Relaxed crystal structures

Ir2Ge3 (P63/mmc), relaxed in r2SCAN:
{"group": "P6_3/mmc", "cell": {"a": 3.914, "c": 12.635}, "sites": [["Ir", "4f", "1/3", "2/3", 0.141], ["Ge", "2b", 0, 0, 0.25], ["Ge", "4f", "1/3", "2/3", 0.9369]]}

Ir2In3 (I4/mmm), relaxed in r2SCAN:
{"group": "I4/mmm", "cell": {"a": 3.068, "c": 19.656}, "sites": [["In", "2a", 0, 0, 0], ["In", "4e", 0, 0, 0.1811], ["Ir", "4e", 0, 0, 0.5909]]}

Ir2Cu3 (R-3m), relaxed in r2SCAN:
{"group": "R-3m", "cell": {"a": 2.665, "c": 31.369}, "sites": [["Cu", "3a", 0, 0, 0], ["Cu", "6c", 0, 0, 0.3965], ["Ir", "6c", 0, 0, 0.2018]]}

Ir2Cu3 (R-3m), relaxed in r2SCAN:
{"group": "R-3m", "cell": {"a": 2.669, "c": 62.581}, "sites": [["Cu", "6c", 0, 0, 0.0475], ["Cu", "6c", 0, 0, 0.2542], ["Cu", "6c", 0, 0, 0.3492], ["Ir", "6c", 0, 0, 0.1488], ["Ir", "6c", 0, 0, 0.4466]]}

Ir2Si3 (P63/mmc), relaxed in r2SCAN:
{"group": "P6_3/mmc", "cell": {"a": 3.779, "c": 12.289}, "sites": [["Ir", "4f", "1/3", "2/3", 0.1385], ["Si", "2b", 0, 0, 0.25], ["Si", "4f", "1/3", "2/3", 0.9409]]}

Ir2Cu3 (P4/nmm), relaxed in r2SCAN:
{"group": "P4/nmm", "origin": 2, "cell": {"a": 2.706, "c": 17.265}, "sites": [["Cu", "2c", 0.25, 0.25, 0.0462], ["Cu", "2c", 0.25, 0.25, 0.8622], ["Cu", "2c", 0.25, 0.25, 0.23], ["Ir", "2c", 0.25, 0.25, 0.6651], ["Ir", "2c", 0.25, 0.25, 0.4433]]}

Ir2Cu3 (P-3m1), relaxed in r2SCAN:
{"group": "P-3m1", "cell": {"a": 2.668, "c": 20.906}, "sites": [["Cu", "2d", "1/3", "2/3", 0.0476], ["Cu", "2d", "1/3", "2/3", 0.857], ["Cu", "2d", "1/3", "2/3", 0.2378], ["Ir", "2c", 0, 0, 0.3401], ["Ir", "2d", "1/3", "2/3", 0.5536]]}
